Relaxed structures from a DFT study of the reaction H2 → H* + H* (dissociative adsorption) on bare Mo(110)

They can include metastable forms and reference structures, such as a clean host or a free molecule. Learned potentials proposed many of the starting structures, and made any amorphous part.

A slab (Mo64), relaxed in r2SCAN+rVV10 with the first 32 atoms held:
64
Lattice="10.8912 0 0 -3.6304 10.2683 0 0 0 22.5" pbc="T T F"
Mo 0.908 1.284 6
Mo 3.63 1.284 6
Mo 6.353 1.284 6
Mo 9.076 1.284 6
Mo 0 3.851 6
Mo 2.723 3.851 6
Mo 5.446 3.851 6
Mo 8.168 3.851 6
Mo -0.908 6.418 6
Mo 1.815 6.418 6
Mo 4.538 6.418 6
Mo 7.261 6.418 6
Mo -1.815 8.985 6
Mo 0.908 8.985 6
Mo 3.63 8.985 6
Mo 6.353 8.985 6
Mo 0 0 8.223
Mo 2.723 0 8.223
Mo 5.446 0 8.223
Mo 8.168 0 8.223
Mo -0.908 2.567 8.223
Mo 1.815 2.567 8.223
Mo 4.538 2.567 8.223
Mo 7.261 2.567 8.223
Mo -1.815 5.134 8.223
Mo 0.908 5.134 8.223
Mo 3.63 5.134 8.223
Mo 6.353 5.134 8.223
Mo -2.723 7.701 8.223
Mo 0 7.701 8.223
Mo 2.723 7.701 8.223
Mo 5.446 7.701 8.223
Mo 0.908 1.283 10.455
Mo 3.631 1.283 10.455
Mo 6.354 1.284 10.455
Mo 9.076 1.283 10.455
Mo 0 3.851 10.455
Mo 2.722 3.851 10.455
Mo 5.445 3.85 10.455
Mo 8.169 3.851 10.454
Mo -0.908 6.419 10.454
Mo 1.814 6.419 10.455
Mo 4.538 6.417 10.455
Mo 7.261 6.417 10.456
Mo -1.815 8.985 10.456
Mo 0.907 8.985 10.454
Mo 3.63 8.985 10.455
Mo 6.353 8.984 10.454
Mo 0 -0.001 12.586
Mo 2.725 0 12.587
Mo 5.445 0 12.588
Mo 8.168 0.001 12.586
Mo 1.813 2.567 12.585
Mo 4.538 2.566 12.586
Mo 7.261 2.568 12.585
Mo 9.982 2.568 12.587
Mo -1.815 5.135 12.587
Mo 0.907 5.134 12.586
Mo 3.63 5.134 12.586
Mo 6.353 5.133 12.588
Mo -2.724 7.701 12.587
Mo 0.001 7.702 12.585
Mo 2.722 7.703 12.587
Mo 5.447 7.7 12.585

A slab (H2Mo64), relaxed in r2SCAN+rVV10 with the first 32 atoms held:
66
Lattice="10.8912 0 0 -3.6304 10.2683 0 0 0 22.5" pbc="T T F"
Mo 0.908 1.284 6
Mo 3.63 1.284 6
Mo 6.353 1.284 6
Mo 9.076 1.284 6
Mo 0 3.851 6
Mo 2.723 3.851 6
Mo 5.446 3.851 6
Mo 8.168 3.851 6
Mo -0.908 6.418 6
Mo 1.815 6.418 6
Mo 4.538 6.418 6
Mo 7.261 6.418 6
Mo -1.815 8.985 6
Mo 0.908 8.985 6
Mo 3.63 8.985 6
Mo 6.353 8.985 6
Mo 0 0 8.223
Mo 2.723 0 8.223
Mo 5.446 0 8.223
Mo 8.168 0 8.223
Mo -0.908 2.567 8.223
Mo 1.815 2.567 8.223
Mo 4.538 2.567 8.223
Mo 7.261 2.567 8.223
Mo -1.815 5.134 8.223
Mo 0.908 5.134 8.223
Mo 3.63 5.134 8.223
Mo 6.353 5.134 8.223
Mo -2.723 7.701 8.223
Mo 0 7.701 8.223
Mo 2.723 7.701 8.223
Mo 5.446 7.701 8.223
Mo 3.635 1.29 10.439
Mo -1.82 8.978 10.439
Mo 0.913 1.28 10.457
Mo 6.358 1.281 10.457
Mo 9.076 1.284 10.453
Mo 5.444 3.849 10.46
Mo 0 3.851 10.452
Mo 2.719 3.854 10.457
Mo 8.167 3.851 10.458
Mo -0.904 6.415 10.458
Mo 1.815 6.417 10.452
Mo 4.539 6.417 10.458
Mo 7.262 6.42 10.46
Mo 0.902 8.989 10.457
Mo 3.631 8.985 10.452
Mo 6.349 8.987 10.457
Mo 8.168 0 12.593
Mo 10.877 0.005 12.588
Mo 1.806 2.579 12.587
Mo 4.541 2.571 12.575
Mo 7.263 2.567 12.589
Mo 9.979 2.571 12.584
Mo -1.814 5.133 12.588
Mo 0.908 5.134 12.593
Mo 3.629 5.136 12.589
Mo 6.354 5.134 12.594
Mo 0.009 7.689 12.587
Mo 2.727 7.697 12.584
Mo 5.444 7.702 12.589
Mo 8.166 7.698 12.576
Mo 1.83 10.264 12.587
Mo 2.722 0.001 12.651
H 2.375 0.248 14.486
H -0.545 10.017 14.483

A slab (H2Mo64), relaxed in r2SCAN+rVV10 with the first 32 atoms held:
66
Lattice="10.8912 0 0 -3.6304 10.2683 0 0 0 22.5" pbc="T T F"
Mo 0.908 1.284 6
Mo 3.63 1.284 6
Mo 6.353 1.284 6
Mo 9.076 1.284 6
Mo 0 3.851 6
Mo 2.723 3.851 6
Mo 5.446 3.851 6
Mo 8.168 3.851 6
Mo -0.908 6.418 6
Mo 1.815 6.418 6
Mo 4.538 6.418 6
Mo 7.261 6.418 6
Mo -1.815 8.985 6
Mo 0.908 8.985 6
Mo 3.63 8.985 6
Mo 6.353 8.985 6
Mo 0 0 8.223
Mo 2.723 0 8.223
Mo 5.446 0 8.223
Mo 8.168 0 8.223
Mo -0.908 2.567 8.223
Mo 1.815 2.567 8.223
Mo 4.538 2.567 8.223
Mo 7.261 2.567 8.223
Mo -1.815 5.134 8.223
Mo 0.908 5.134 8.223
Mo 3.63 5.134 8.223
Mo 6.353 5.134 8.223
Mo -2.723 7.701 8.223
Mo 0 7.701 8.223
Mo 2.723 7.701 8.223
Mo 5.446 7.701 8.223
Mo 3.624 1.276 10.439
Mo 5.451 3.858 10.438
Mo 0.903 1.286 10.458
Mo 6.348 1.288 10.458
Mo 9.076 1.284 10.452
Mo 2.728 3.846 10.458
Mo 8.173 3.848 10.458
Mo 0 3.85 10.452
Mo -0.909 6.418 10.458
Mo 1.815 6.418 10.452
Mo 4.534 6.421 10.458
Mo 7.26 6.416 10.46
Mo -1.814 8.986 10.46
Mo 0.911 8.981 10.458
Mo 3.631 8.985 10.452
Mo 6.354 8.984 10.458
Mo -0.001 0.002 12.589
Mo -0.908 2.567 12.594
Mo 1.801 2.573 12.59
Mo 7.274 2.561 12.59
Mo -1.814 5.133 12.589
Mo 0.903 5.138 12.583
Mo 3.62 5.15 12.586
Mo 6.353 5.137 12.575
Mo -2.724 7.701 12.593
Mo 0.001 7.701 12.589
Mo 2.723 7.701 12.593
Mo 5.446 7.702 12.589
Mo -0.909 10.265 12.575
Mo 1.824 10.253 12.586
Mo 4.542 10.265 12.583
Mo 4.539 2.566 12.651
H 4.909 2.359 14.489
H 4.144 2.769 14.483

A slab (H2Mo64), relaxed in r2SCAN+rVV10 with the first 32 atoms held:
66
Lattice="10.8912 0 0 -3.6304 10.2683 0 0 0 22.5" pbc="T T F"
Mo 0.908 1.284 6
Mo 3.63 1.284 6
Mo 6.353 1.284 6
Mo 9.076 1.284 6
Mo 0 3.851 6
Mo 2.723 3.851 6
Mo 5.446 3.851 6
Mo 8.168 3.851 6
Mo -0.908 6.418 6
Mo 1.815 6.418 6
Mo 4.538 6.418 6
Mo 7.261 6.418 6
Mo -1.815 8.985 6
Mo 0.908 8.985 6
Mo 3.63 8.985 6
Mo 6.353 8.985 6
Mo 0 0 8.223
Mo 2.723 0 8.223
Mo 5.446 0 8.223
Mo 8.168 0 8.223
Mo -0.908 2.567 8.223
Mo 1.815 2.567 8.223
Mo 4.538 2.567 8.223
Mo 7.261 2.567 8.223
Mo -1.815 5.134 8.223
Mo 0.908 5.134 8.223
Mo 3.63 5.134 8.223
Mo 6.353 5.134 8.223
Mo -2.723 7.701 8.223
Mo 0 7.701 8.223
Mo 2.723 7.701 8.223
Mo 5.446 7.701 8.223
Mo 3.625 1.276 10.439
Mo 5.45 3.857 10.438
Mo 0.903 1.286 10.457
Mo 6.348 1.287 10.458
Mo 9.076 1.283 10.451
Mo 2.728 3.847 10.458
Mo 8.173 3.848 10.458
Mo 0 3.85 10.451
Mo -0.908 6.418 10.458
Mo 1.816 6.418 10.451
Mo 4.534 6.421 10.457
Mo 7.26 6.416 10.46
Mo -1.814 8.986 10.46
Mo 0.912 8.981 10.458
Mo 3.63 8.984 10.452
Mo 6.354 8.984 10.458
Mo 0 0 12.59
Mo -0.907 2.566 12.593
Mo 1.798 2.571 12.586
Mo 7.278 2.562 12.587
Mo -1.815 5.134 12.589
Mo 0.903 5.136 12.582
Mo 3.619 5.146 12.59
Mo 6.356 5.136 12.575
Mo -2.724 7.702 12.593
Mo 0.001 7.701 12.588
Mo 2.723 7.701 12.593
Mo 5.445 7.701 12.59
Mo -0.91 10.266 12.575
Mo 1.827 10.256 12.59
Mo 4.543 10.265 12.583
Mo 4.538 2.565 12.65
H 4.869 2.285 14.484
H 4.204 2.843 14.485

A slab (H2Mo64), relaxed in r2SCAN+rVV10 with the first 32 atoms held:
66
Lattice="10.8912 0 0 -3.6304 10.2683 0 0 0 22.5" pbc="T T F"
Mo 0.908 1.284 6
Mo 3.63 1.284 6
Mo 6.353 1.284 6
Mo 9.076 1.284 6
Mo 0 3.851 6
Mo 2.723 3.851 6
Mo 5.446 3.851 6
Mo 8.168 3.851 6
Mo -0.908 6.418 6
Mo 1.815 6.418 6
Mo 4.538 6.418 6
Mo 7.261 6.418 6
Mo -1.815 8.985 6
Mo 0.908 8.985 6
Mo 3.63 8.985 6
Mo 6.353 8.985 6
Mo 0 0 8.223
Mo 2.723 0 8.223
Mo 5.446 0 8.223
Mo 8.168 0 8.223
Mo -0.908 2.567 8.223
Mo 1.815 2.567 8.223
Mo 4.538 2.567 8.223
Mo 7.261 2.567 8.223
Mo -1.815 5.134 8.223
Mo 0.908 5.134 8.223
Mo 3.63 5.134 8.223
Mo 6.353 5.134 8.223
Mo -2.723 7.701 8.223
Mo 0 7.701 8.223
Mo 2.723 7.701 8.223
Mo 5.446 7.701 8.223
Mo -0.004 3.854 10.447
Mo 1.81 6.42 10.447
Mo 0.908 1.285 10.459
Mo 3.634 1.276 10.453
Mo 6.357 1.281 10.455
Mo 9.078 1.283 10.451
Mo 5.454 3.849 10.453
Mo 2.719 3.853 10.459
Mo 8.172 3.851 10.452
Mo -0.908 6.418 10.453
Mo 4.536 6.417 10.459
Mo 7.266 6.418 10.453
Mo -1.814 8.979 10.453
Mo 0.909 8.981 10.453
Mo 3.631 8.983 10.45
Mo 6.354 8.983 10.455
Mo -0.001 0.005 12.584
Mo 2.752 0 12.601
Mo 4.569 2.544 12.634
Mo 7.286 2.538 12.585
Mo -0.902 2.565 12.592
Mo 1.785 2.59 12.595
Mo 0.909 5.134 12.589
Mo 6.362 5.106 12.601
Mo 9.069 5.129 12.588
Mo 3.599 5.154 12.595
Mo -2.72 7.699 12.579
Mo 0.003 7.71 12.588
Mo 2.726 7.696 12.591
Mo 5.441 7.7 12.585
Mo 1.851 10.254 12.586
Mo 4.552 10.257 12.596
H 3.084 1.677 13.697
H 4.893 4.233 13.697

A slab (H2Mo64), relaxed in r2SCAN+rVV10 with the first 32 atoms held:
66
Lattice="10.8912 0 0 -3.6304 10.2683 0 0 0 22.5" pbc="T T F"
Mo 0.908 1.284 6
Mo 3.63 1.284 6
Mo 6.353 1.284 6
Mo 9.076 1.284 6
Mo 0 3.851 6
Mo 2.723 3.851 6
Mo 5.446 3.851 6
Mo 8.168 3.851 6
Mo -0.908 6.418 6
Mo 1.815 6.418 6
Mo 4.538 6.418 6
Mo 7.261 6.418 6
Mo -1.815 8.985 6
Mo 0.908 8.985 6
Mo 3.63 8.985 6
Mo 6.353 8.985 6
Mo 0 0 8.223
Mo 2.723 0 8.223
Mo 5.446 0 8.223
Mo 8.168 0 8.223
Mo -0.908 2.567 8.223
Mo 1.815 2.567 8.223
Mo 4.538 2.567 8.223
Mo 7.261 2.567 8.223
Mo -1.815 5.134 8.223
Mo 0.908 5.134 8.223
Mo 3.63 5.134 8.223
Mo 6.353 5.134 8.223
Mo -2.723 7.701 8.223
Mo 0 7.701 8.223
Mo 2.723 7.701 8.223
Mo 5.446 7.701 8.223
Mo -0.004 3.853 10.448
Mo 8.176 3.852 10.45
Mo 0.906 1.287 10.454
Mo 3.63 1.286 10.459
Mo 6.357 1.283 10.456
Mo 9.08 1.285 10.451
Mo 5.448 3.849 10.455
Mo 2.718 3.852 10.453
Mo -0.908 6.418 10.456
Mo 1.814 6.417 10.453
Mo 4.538 6.417 10.453
Mo 7.26 6.417 10.456
Mo -1.813 8.978 10.45
Mo 0.911 8.977 10.452
Mo 3.632 8.982 10.451
Mo 6.355 8.984 10.452
Mo 0.001 0.006 12.586
Mo 7.269 2.549 12.606
Mo 1.795 2.585 12.597
Mo 4.535 2.565 12.631
Mo 9.98 2.56 12.591
Mo 0.907 5.134 12.586
Mo 3.623 5.135 12.585
Mo 6.336 5.129 12.58
Mo 9.07 5.125 12.581
Mo -2.711 7.702 12.583
Mo 0.012 7.717 12.587
Mo 2.733 7.703 12.595
Mo 5.456 7.692 12.592
Mo 1.868 10.24 12.603
Mo 4.577 10.244 12.586
Mo -0.902 10.265 12.602
H 3.069 1.675 13.703
H 5.831 1.658 13.715

A slab (H2Mo64), relaxed in r2SCAN+rVV10 with the first 32 atoms held:
66
Lattice="10.8912 0 0 -3.6304 10.2683 0 0 0 22.5" pbc="T T F"
Mo 0.908 1.284 6
Mo 3.63 1.284 6
Mo 6.353 1.284 6
Mo 9.076 1.284 6
Mo 0 3.851 6
Mo 2.723 3.851 6
Mo 5.446 3.851 6
Mo 8.168 3.851 6
Mo -0.908 6.418 6
Mo 1.815 6.418 6
Mo 4.538 6.418 6
Mo 7.261 6.418 6
Mo -1.815 8.985 6
Mo 0.908 8.985 6
Mo 3.63 8.985 6
Mo 6.353 8.985 6
Mo 0 0 8.223
Mo 2.723 0 8.223
Mo 5.446 0 8.223
Mo 8.168 0 8.223
Mo -0.908 2.567 8.223
Mo 1.815 2.567 8.223
Mo 4.538 2.567 8.223
Mo 7.261 2.567 8.223
Mo -1.815 5.134 8.223
Mo 0.908 5.134 8.223
Mo 3.63 5.134 8.223
Mo 6.353 5.134 8.223
Mo -2.723 7.701 8.223
Mo 0 7.701 8.223
Mo 2.723 7.701 8.223
Mo 5.446 7.701 8.223
Mo 9.08 1.28 10.448
Mo 7.259 6.424 10.45
Mo 0.9 1.282 10.45
Mo 3.628 1.284 10.455
Mo 6.358 1.281 10.453
Mo -0.004 3.849 10.451
Mo 5.446 3.848 10.459
Mo 8.17 3.847 10.453
Mo 2.72 3.851 10.455
Mo -0.909 6.418 10.453
Mo 1.813 6.421 10.451
Mo 4.535 6.426 10.452
Mo -1.814 8.984 10.455
Mo 0.908 8.986 10.453
Mo 3.631 8.985 10.453
Mo 6.354 8.983 10.456
Mo 0.006 0.009 12.581
Mo 2.741 0.005 12.58
Mo 8.17 0 12.586
Mo 7.281 2.548 12.596
Mo -0.905 2.574 12.591
Mo 1.807 2.586 12.606
Mo 4.541 2.568 12.631
Mo 6.348 5.136 12.601
Mo 9.074 5.128 12.587
Mo 0.869 5.157 12.586
Mo 3.577 5.162 12.603
Mo -0.01 7.71 12.593
Mo 2.713 7.7 12.595
Mo 5.434 7.685 12.587
Mo 8.156 7.7 12.582
Mo 1.823 10.266 12.586
H 3.246 3.475 13.715
H 6.007 3.46 13.702

A slab (H2Mo64), relaxed in r2SCAN+rVV10 with the first 32 atoms held:
66
Lattice="10.8912 0 0 -3.6304 10.2683 0 0 0 22.5" pbc="T T F"
Mo 0.908 1.284 6
Mo 3.63 1.284 6
Mo 6.353 1.284 6
Mo 9.076 1.284 6
Mo 0 3.851 6
Mo 2.723 3.851 6
Mo 5.446 3.851 6
Mo 8.168 3.851 6
Mo -0.908 6.418 6
Mo 1.815 6.418 6
Mo 4.538 6.418 6
Mo 7.261 6.418 6
Mo -1.815 8.985 6
Mo 0.908 8.985 6
Mo 3.63 8.985 6
Mo 6.353 8.985 6
Mo 0 0 8.223
Mo 2.723 0 8.223
Mo 5.446 0 8.223
Mo 8.168 0 8.223
Mo -0.908 2.567 8.223
Mo 1.815 2.567 8.223
Mo 4.538 2.567 8.223
Mo 7.261 2.567 8.223
Mo -1.815 5.134 8.223
Mo 0.908 5.134 8.223
Mo 3.63 5.134 8.223
Mo 6.353 5.134 8.223
Mo -2.723 7.701 8.223
Mo 0 7.701 8.223
Mo 2.723 7.701 8.223
Mo 5.446 7.701 8.223
Mo 9.079 1.279 10.447
Mo 3.636 8.983 10.447
Mo 0.904 1.283 10.451
Mo 3.623 1.284 10.453
Mo 6.357 1.28 10.459
Mo 8.168 3.847 10.457
Mo -0.002 3.851 10.45
Mo 2.718 3.852 10.453
Mo 5.442 3.858 10.453
Mo -0.91 6.419 10.454
Mo 1.814 6.42 10.451
Mo 4.537 6.42 10.452
Mo 7.26 6.423 10.453
Mo -1.82 8.985 10.453
Mo 0.91 8.985 10.457
Mo 6.354 8.984 10.452
Mo 0.008 0.005 12.586
Mo 2.714 0.025 12.602
Mo 8.168 0.002 12.589
Mo 7.29 2.544 12.594
Mo 1.79 2.598 12.583
Mo 4.508 2.589 12.635
Mo 9.977 2.571 12.591
Mo 0.894 5.144 12.596
Mo 3.593 5.149 12.584
Mo 6.325 5.132 12.603
Mo 9.077 5.129 12.585
Mo 0.007 7.701 12.584
Mo 2.717 7.707 12.592
Mo 5.444 7.692 12.586
Mo 8.165 7.702 12.58
Mo 1.847 10.248 12.595
H 4.184 0.9 13.697
H 5.992 3.456 13.698
